Relaxed structures from a DFT study of In at the Σ11 (113)[1-10] symmetric tilt grain boundary in fcc Cu

They can include metastable forms and reference structures, such as a clean host or a free molecule. Learned potentials proposed many of the starting structures, and made any amorphous part.

A slab (Cu175In), relaxed in r2SCAN with the first 24 atoms held:
176
Lattice="5.0567 -8.3857 0 5.0567 8.3857 0 0 0 35.59" pbc="T T F"
Cu 3.157 -3.975 16.061
Cu 5.686 -3.975 16.061
Cu 1.893 0.218 16.061
Cu 4.422 0.218 16.061
Cu 6.95 0.218 16.061
Cu 9.479 0.218 16.061
Cu 3.157 4.411 16.061
Cu 5.686 4.411 16.061
Cu 5.686 -6.247 17.254
Cu 1.893 -2.054 17.254
Cu 4.422 -2.054 17.254
Cu 6.95 -2.054 17.254
Cu 3.158 2.139 17.254
Cu 5.686 2.139 17.254
Cu 8.214 2.139 17.254
Cu 4.422 6.332 17.254
Cu 3.157 -3.977 18.452
Cu 5.686 -3.977 18.452
Cu 1.893 0.216 18.452
Cu 4.422 0.216 18.452
Cu 6.95 0.216 18.452
Cu 9.479 0.216 18.452
Cu 3.157 4.409 18.452
Cu 5.686 4.409 18.452
Cu 4.449 -4.373 6.508
Cu 6.977 -4.373 6.51
Cu 0.656 -0.18 6.509
Cu 3.184 -0.18 6.508
Cu 5.713 -0.18 6.51
Cu 8.241 -0.18 6.51
Cu 4.449 4.013 6.51
Cu 6.978 4.013 6.508
Cu 4.449 -6.66 7.433
Cu 3.185 -2.467 7.433
Cu 5.713 -2.467 7.434
Cu 8.241 -2.467 7.434
Cu 1.921 1.725 7.434
Cu 4.448 1.725 7.435
Cu 6.977 1.726 7.434
Cu 5.713 5.918 7.434
Cu 3.183 -4.779 8.561
Cu 5.711 -4.779 8.562
Cu 1.919 -0.586 8.561
Cu 4.446 -0.586 8.562
Cu 6.975 -0.586 8.562
Cu 9.504 -0.586 8.562
Cu 3.182 3.607 8.562
Cu 5.711 3.607 8.561
Cu 5.708 -7.046 9.626
Cu 1.916 -2.853 9.626
Cu 4.444 -2.853 9.626
Cu 6.972 -2.854 9.626
Cu 3.179 1.339 9.627
Cu 5.708 1.34 9.627
Cu 8.237 1.339 9.626
Cu 4.444 5.532 9.626
Cu 4.44 -5.136 10.711
Cu 6.969 -5.136 10.711
Cu 0.648 -0.944 10.711
Cu 3.176 -0.943 10.711
Cu 5.704 -0.943 10.711
Cu 8.233 -0.944 10.711
Cu 4.44 3.25 10.71
Cu 6.969 3.249 10.71
Cu 3.171 -3.226 11.783
Cu 5.699 -3.226 11.784
Cu 1.906 0.967 11.783
Cu 4.435 0.967 11.784
Cu 6.963 0.967 11.784
Cu 9.492 0.967 11.783
Cu 3.171 5.159 11.783
Cu 5.7 5.16 11.783
Cu 5.695 -5.516 12.871
Cu 1.903 -1.324 12.871
Cu 4.431 -1.324 12.871
Cu 6.959 -1.324 12.871
Cu 3.167 2.869 12.871
Cu 5.695 2.87 12.87
Cu 8.223 2.869 12.871
Cu 4.431 7.062 12.871
Cu 4.428 -3.606 13.929
Cu 6.956 -3.606 13.929
Cu 0.634 0.587 13.929
Cu 3.163 0.587 13.929
Cu 5.691 0.588 13.929
Cu 8.22 0.587 13.929
Cu 4.427 4.78 13.928
Cu 6.956 4.78 13.929
Cu 4.425 -5.893 15.046
Cu 3.161 -1.7 15.046
Cu 5.69 -1.701 15.046
Cu 8.218 -1.7 15.046
Cu 1.897 2.492 15.045
Cu 4.426 2.493 15.046
Cu 6.953 2.493 15.046
Cu 5.689 6.685 15.046
Cu 4.425 -5.894 19.46
Cu 3.161 -1.701 19.462
Cu 5.69 -1.702 19.46
Cu 8.218 -1.701 19.461
Cu 1.897 2.491 19.46
Cu 4.425 2.492 19.464
Cu 6.955 2.492 19.464
Cu 5.689 6.684 19.461
Cu 4.43 -3.605 20.586
Cu 6.959 -3.605 20.586
Cu 0.637 0.589 20.587
Cu 3.165 0.589 20.587
Cu 5.695 0.588 20.583
Cu 8.223 0.588 20.587
Cu 4.43 4.781 20.587
Cu 6.958 4.781 20.587
Cu 5.698 -5.517 21.635
Cu 1.905 -1.323 21.634
Cu 4.434 -1.324 21.633
Cu 6.961 -1.324 21.633
Cu 3.166 2.87 21.638
Cu 5.698 2.87 21.637
Cu 8.229 2.869 21.638
Cu 4.433 7.062 21.634
Cu 3.174 -3.226 22.732
Cu 5.702 -3.227 22.731
Cu 1.908 0.968 22.734
Cu 4.438 0.966 22.727
Cu 6.963 0.967 22.727
Cu 9.494 0.967 22.734
Cu 3.171 5.16 22.732
Cu 5.701 5.16 22.734
Cu 4.446 -5.132 23.806
Cu 6.965 -5.132 23.807
Cu 0.647 -0.939 23.797
Cu 3.178 -0.941 23.797
Cu 5.705 -0.942 23.796
Cu 8.231 -0.941 23.797
Cu 4.437 3.252 23.798
Cu 6.973 3.252 23.798
Cu 5.709 -7.038 24.887
Cu 4.449 -2.851 24.886
Cu 6.971 -2.851 24.887
Cu 1.92 -2.848 24.881
Cu 3.185 1.345 24.877
Cu 5.71 1.343 24.879
Cu 8.234 1.345 24.877
Cu 4.442 5.537 24.882
Cu 5.714 3.624 25.949
Cu 3.188 -4.761 25.966
Cu 5.714 -4.765 25.992
Cu 1.923 -0.563 25.955
Cu 4.451 -0.566 25.96
Cu 6.977 -0.566 25.961
Cu 9.504 -0.564 25.956
Cu 3.184 3.625 25.968
Cu 4.453 -6.682 27.037
Cu 3.186 -2.484 27.027
Cu 5.717 -2.489 27.036
Cu 8.247 -2.484 27.028
Cu 1.922 1.703 27.037
Cu 4.452 1.703 27.023
Cu 6.982 1.704 27.024
Cu 5.716 5.887 27.02
Cu 0.662 -0.217 28.129
Cu 4.465 4.016 28.146
Cu 6.976 4.015 28.146
Cu 4.437 -4.362 28.165
Cu 7.003 -4.362 28.163
Cu 3.189 -0.179 28.156
Cu 5.718 -0.172 28.159
Cu 8.248 -0.179 28.156
Cu 1.93 -2.094 29.084
Cu 4.456 -2.077 29.086
Cu 6.983 -2.077 29.086
Cu 3.251 2.109 29.102
Cu 5.72 2.11 29.08
Cu 8.19 2.109 29.105
Cu 4.453 6.292 29.084
In 5.722 -6.316 29.565

A slab (Cu176In), relaxed in r2SCAN with the first 24 atoms held:
177
Lattice="5.0567 -8.3857 0 5.0567 8.3857 0 0 0 35.59" pbc="T T F"
Cu 3.157 -3.975 16.061
Cu 5.686 -3.975 16.061
Cu 1.893 0.218 16.061
Cu 4.422 0.218 16.061
Cu 6.95 0.218 16.061
Cu 9.479 0.218 16.061
Cu 3.157 4.411 16.061
Cu 5.686 4.411 16.061
Cu 5.686 -6.247 17.254
Cu 1.893 -2.054 17.254
Cu 4.422 -2.054 17.254
Cu 6.95 -2.054 17.254
Cu 3.158 2.139 17.254
Cu 5.686 2.139 17.254
Cu 8.214 2.139 17.254
Cu 4.422 6.332 17.254
Cu 3.157 -3.977 18.452
Cu 5.686 -3.977 18.452
Cu 1.893 0.216 18.452
Cu 4.422 0.216 18.452
Cu 6.95 0.216 18.452
Cu 9.479 0.216 18.452
Cu 3.157 4.409 18.452
Cu 5.686 4.409 18.452
In 3.189 2.064 5.119
Cu 4.451 -4.371 6.499
Cu 6.977 -4.356 6.467
Cu 0.663 -0.17 6.484
Cu 3.185 -0.203 6.482
Cu 5.706 -0.168 6.484
Cu 8.241 -0.181 6.5
Cu 4.451 4.031 6.468
Cu 6.974 4.016 6.5
Cu 4.437 -6.657 7.434
Cu 3.184 -2.475 7.433
Cu 5.711 -2.456 7.422
Cu 8.241 -2.459 7.431
Cu 6.987 1.73 7.434
Cu 5.714 5.929 7.426
Cu 1.879 1.716 7.48
Cu 4.489 1.717 7.482
Cu 3.182 -4.777 8.558
Cu 5.714 -4.764 8.554
Cu 1.921 -0.59 8.564
Cu 4.443 -0.59 8.564
Cu 6.968 -0.575 8.552
Cu 9.509 -0.575 8.552
Cu 3.181 3.62 8.569
Cu 5.707 3.622 8.555
Cu 5.697 -7.042 9.641
Cu 1.915 -2.851 9.625
Cu 4.443 -2.851 9.625
Cu 6.97 -2.845 9.616
Cu 3.178 1.344 9.62
Cu 5.717 1.343 9.642
Cu 8.236 1.343 9.63
Cu 4.444 5.541 9.616
Cu 4.439 -5.13 10.71
Cu 6.965 -5.131 10.717
Cu 0.645 -0.939 10.713
Cu 3.175 -0.941 10.716
Cu 5.705 -0.939 10.713
Cu 8.232 -0.938 10.706
Cu 4.441 3.255 10.716
Cu 6.967 3.256 10.709
Cu 3.17 -3.222 11.784
Cu 5.699 -3.22 11.781
Cu 1.908 0.97 11.78
Cu 4.432 0.971 11.78
Cu 6.967 0.971 11.791
Cu 9.487 0.97 11.791
Cu 3.17 5.163 11.776
Cu 5.698 5.165 11.781
Cu 5.694 -5.513 12.875
Cu 1.902 -1.32 12.875
Cu 4.431 -1.321 12.875
Cu 6.96 -1.321 12.872
Cu 3.166 2.873 12.877
Cu 5.696 2.874 12.875
Cu 8.223 2.874 12.871
Cu 4.429 7.065 12.871
Cu 4.428 -3.603 13.929
Cu 6.956 -3.604 13.926
Cu 0.636 0.589 13.925
Cu 3.163 0.59 13.93
Cu 5.691 0.59 13.926
Cu 8.22 0.588 13.934
Cu 4.427 4.783 13.926
Cu 6.955 4.784 13.929
Cu 4.425 -5.892 15.047
Cu 3.161 -1.699 15.049
Cu 5.69 -1.699 15.047
Cu 8.218 -1.7 15.046
Cu 1.896 2.493 15.049
Cu 4.426 2.494 15.049
Cu 6.955 2.494 15.047
Cu 5.689 6.686 15.047
Cu 4.425 -5.894 19.463
Cu 3.16 -1.702 19.46
Cu 5.69 -1.701 19.461
Cu 8.218 -1.702 19.462
Cu 1.897 2.491 19.46
Cu 4.425 2.491 19.46
Cu 6.954 2.491 19.462
Cu 5.689 6.684 19.46
Cu 4.429 -3.605 20.586
Cu 6.957 -3.605 20.587
Cu 0.637 0.588 20.587
Cu 3.164 0.588 20.586
Cu 5.692 0.588 20.587
Cu 8.222 0.588 20.585
Cu 4.429 4.78 20.587
Cu 6.957 4.781 20.586
Cu 5.696 -5.517 21.634
Cu 1.903 -1.324 21.633
Cu 4.431 -1.324 21.632
Cu 6.96 -1.323 21.634
Cu 3.168 2.869 21.633
Cu 5.695 2.869 21.634
Cu 8.224 2.87 21.635
Cu 4.432 7.062 21.634
Cu 3.17 -3.226 22.732
Cu 5.699 -3.225 22.734
Cu 1.907 0.967 22.733
Cu 4.434 0.967 22.733
Cu 6.964 0.968 22.732
Cu 9.492 0.967 22.732
Cu 3.171 5.16 22.733
Cu 5.699 5.16 22.733
Cu 4.439 -5.133 23.797
Cu 6.968 -5.134 23.796
Cu 0.647 -0.941 23.796
Cu 3.175 -0.941 23.796
Cu 5.703 -0.94 23.796
Cu 8.232 -0.94 23.796
Cu 4.439 3.252 23.796
Cu 6.967 3.253 23.797
Cu 5.708 -7.041 24.885
Cu 1.915 -2.848 24.885
Cu 4.443 -2.848 24.886
Cu 6.972 -2.848 24.886
Cu 3.18 1.344 24.887
Cu 5.708 1.345 24.885
Cu 8.236 1.344 24.885
Cu 4.444 5.537 24.885
Cu 3.183 -4.76 25.96
Cu 5.712 -4.76 25.961
Cu 1.92 -0.568 25.96
Cu 4.447 -0.568 25.96
Cu 6.976 -0.568 25.96
Cu 9.505 -0.568 25.96
Cu 3.183 3.625 25.96
Cu 5.711 3.625 25.961
Cu 4.451 -6.685 27.031
Cu 3.186 -2.492 27.032
Cu 5.715 -2.492 27.032
Cu 8.242 -2.491 27.032
Cu 1.922 1.701 27.032
Cu 4.451 1.701 27.031
Cu 6.978 1.701 27.031
Cu 5.715 5.894 27.031
Cu 4.453 -4.373 28.155
Cu 6.982 -4.373 28.156
Cu 0.66 -0.18 28.155
Cu 3.189 -0.18 28.156
Cu 5.716 -0.181 28.155
Cu 8.245 -0.181 28.154
Cu 4.452 4.012 28.156
Cu 6.981 4.013 28.155
Cu 5.717 -6.278 29.082
Cu 1.924 -2.085 29.082
Cu 4.452 -2.085 29.084
Cu 6.981 -2.085 29.084
Cu 3.188 2.107 29.083
Cu 5.716 2.107 29.083
Cu 8.245 2.108 29.081
Cu 4.452 6.301 29.082

A slab (Cu175In), relaxed in r2SCAN with the first 24 atoms held:
176
Lattice="5.0567 -8.3857 0 5.0567 8.3857 0 0 0 35.59" pbc="T T F"
Cu 3.157 -3.975 16.061
Cu 5.686 -3.975 16.061
Cu 1.893 0.218 16.061
Cu 4.422 0.218 16.061
Cu 6.95 0.218 16.061
Cu 9.479 0.218 16.061
Cu 3.157 4.411 16.061
Cu 5.686 4.411 16.061
Cu 5.686 -6.247 17.254
Cu 1.893 -2.054 17.254
Cu 4.422 -2.054 17.254
Cu 6.95 -2.054 17.254
Cu 3.158 2.139 17.254
Cu 5.686 2.139 17.254
Cu 8.214 2.139 17.254
Cu 4.422 6.332 17.254
Cu 3.157 -3.977 18.452
Cu 5.686 -3.977 18.452
Cu 1.893 0.216 18.452
Cu 4.422 0.216 18.452
Cu 6.95 0.216 18.452
Cu 9.479 0.216 18.452
Cu 3.157 4.409 18.452
Cu 5.686 4.409 18.452
Cu 4.448 -4.371 6.507
Cu 6.976 -4.371 6.507
Cu 0.655 -0.179 6.508
Cu 3.184 -0.179 6.507
Cu 5.712 -0.178 6.507
Cu 8.24 -0.178 6.508
Cu 4.448 4.014 6.507
Cu 6.976 4.015 6.507
Cu 4.448 -6.658 7.432
Cu 3.184 -2.466 7.432
Cu 5.712 -2.465 7.432
Cu 8.241 -2.465 7.432
Cu 1.92 1.728 7.431
Cu 4.448 1.727 7.432
Cu 6.976 1.728 7.432
Cu 5.712 5.92 7.432
Cu 3.182 -4.777 8.559
Cu 5.71 -4.777 8.56
Cu 1.918 -0.584 8.56
Cu 4.446 -0.584 8.56
Cu 6.974 -0.584 8.56
Cu 9.503 -0.584 8.56
Cu 3.182 3.609 8.56
Cu 5.71 3.609 8.559
Cu 5.707 -7.045 9.624
Cu 1.915 -2.852 9.625
Cu 4.443 -2.852 9.624
Cu 6.971 -2.852 9.624
Cu 3.179 1.341 9.624
Cu 5.707 1.341 9.624
Cu 8.236 1.341 9.624
Cu 4.443 5.534 9.624
Cu 4.439 -5.135 10.709
Cu 6.968 -5.135 10.709
Cu 0.647 -0.942 10.709
Cu 3.175 -0.942 10.71
Cu 5.704 -0.942 10.71
Cu 8.232 -0.942 10.71
Cu 4.439 3.251 10.709
Cu 6.968 3.251 10.709
Cu 3.17 -3.225 11.783
Cu 5.698 -3.225 11.782
Cu 1.906 0.968 11.782
Cu 4.434 0.968 11.782
Cu 6.963 0.968 11.783
Cu 9.491 0.968 11.782
Cu 3.17 5.16 11.782
Cu 5.698 5.161 11.783
Cu 5.695 -5.516 12.87
Cu 1.902 -1.323 12.87
Cu 4.43 -1.323 12.87
Cu 6.959 -1.323 12.871
Cu 3.166 2.87 12.87
Cu 5.695 2.87 12.87
Cu 8.223 2.87 12.87
Cu 4.43 7.063 12.871
Cu 4.427 -3.605 13.929
Cu 6.955 -3.605 13.928
Cu 0.634 0.588 13.928
Cu 3.162 0.588 13.929
Cu 5.691 0.588 13.928
Cu 8.22 0.588 13.928
Cu 4.426 4.781 13.928
Cu 6.955 4.781 13.929
Cu 4.425 -5.893 15.046
Cu 3.161 -1.7 15.046
Cu 5.689 -1.7 15.046
Cu 8.217 -1.7 15.046
Cu 1.896 2.493 15.045
Cu 4.425 2.493 15.046
Cu 6.954 2.493 15.045
Cu 5.689 6.686 15.046
Cu 4.425 -5.894 19.461
Cu 3.161 -1.702 19.461
Cu 5.689 -1.702 19.458
Cu 8.217 -1.702 19.458
Cu 1.896 2.491 19.462
Cu 4.424 2.491 19.462
Cu 6.953 2.492 19.462
Cu 5.689 6.683 19.461
Cu 4.431 -3.607 20.588
Cu 6.958 -3.605 20.588
Cu 0.637 0.587 20.588
Cu 3.165 0.588 20.588
Cu 5.693 0.588 20.586
Cu 8.223 0.587 20.586
Cu 4.428 4.779 20.588
Cu 6.957 4.779 20.588
Cu 5.698 -5.517 21.638
Cu 1.904 -1.327 21.631
Cu 4.434 -1.326 21.631
Cu 6.961 -1.326 21.63
Cu 3.166 2.869 21.638
Cu 5.694 2.868 21.638
Cu 8.226 2.868 21.637
Cu 4.43 7.06 21.631
Cu 3.174 -3.229 22.732
Cu 5.702 -3.227 22.737
Cu 1.907 0.968 22.737
Cu 4.434 0.966 22.733
Cu 6.964 0.964 22.73
Cu 9.492 0.966 22.733
Cu 3.169 5.159 22.738
Cu 5.697 5.157 22.733
Cu 4.445 -5.134 23.804
Cu 6.967 -5.126 23.811
Cu 0.644 -0.944 23.789
Cu 3.177 -0.944 23.789
Cu 5.707 -0.944 23.793
Cu 8.229 -0.944 23.794
Cu 6.967 3.248 23.797
Cu 4.432 3.252 23.806
Cu 5.712 -7.036 24.886
Cu 1.916 -2.855 24.878
Cu 4.451 -2.853 24.889
Cu 6.972 -2.845 24.904
Cu 5.708 1.339 24.88
Cu 8.237 1.339 24.881
Cu 3.176 1.35 24.886
Cu 4.436 5.533 24.891
Cu 1.92 -0.585 25.936
Cu 4.444 -0.574 25.94
Cu 9.509 -0.574 25.942
Cu 3.191 -4.763 25.954
Cu 5.728 -4.751 25.997
Cu 6.976 -0.563 25.968
Cu 3.167 3.636 25.999
Cu 5.706 3.623 25.953
Cu 4.464 -6.675 27.016
Cu 3.192 -2.513 27.03
Cu 1.922 1.678 27.047
Cu 4.438 1.711 27.014
Cu 6.979 1.722 27.019
Cu 5.71 5.873 27.03
Cu 5.725 -2.478 27.06
Cu 8.233 -2.477 27.061
Cu 0.671 -0.248 28.118
Cu 3.176 -0.248 28.119
Cu 5.666 -0.12 28.116
Cu 8.295 -0.12 28.114
Cu 4.413 -4.409 28.17
Cu 4.495 3.978 28.171
Cu 6.982 3.999 28.151
In 6.982 -4.254 28.884
Cu 5.659 -6.448 29.127
Cu 1.924 -2.127 29.093
Cu 4.479 -2.098 29.1
Cu 3.253 1.938 29.127
Cu 5.742 2.096 29.104
Cu 8.225 2.095 29.104
Cu 4.427 6.289 29.099
Cu 6.982 -1.764 29.186
